Relaxed crystal structures

MnO (Pm-3m), relaxed in r2SCAN+U:
{"group": "Pm-3m", "cell": {"a": 2.719}, "sites": [["Mn", "1a", 0, 0, 0], ["O", "1b", 0.5, 0.5, 0.5]]}

MnO (Pmmn), relaxed in r2SCAN+U:
{"group": "Pmmn", "origin": 2, "cell": {"a": 3.167, "b": 4.433, "c": 3.127}, "sites": [["Mn", "2a", 0.25, 0.25, 0.2373], ["O", "2b", 0.25, 0.75, 0.2585]]}

MgO (I41md), relaxed in r2SCAN+U:
{"group": "I4_1md", "cell": {"a": 2.747, "c": 10.184}, "sites": [["Mg", "4a", 0, 0, 0], ["O", "4a", 0, 0, 0.4162]]}
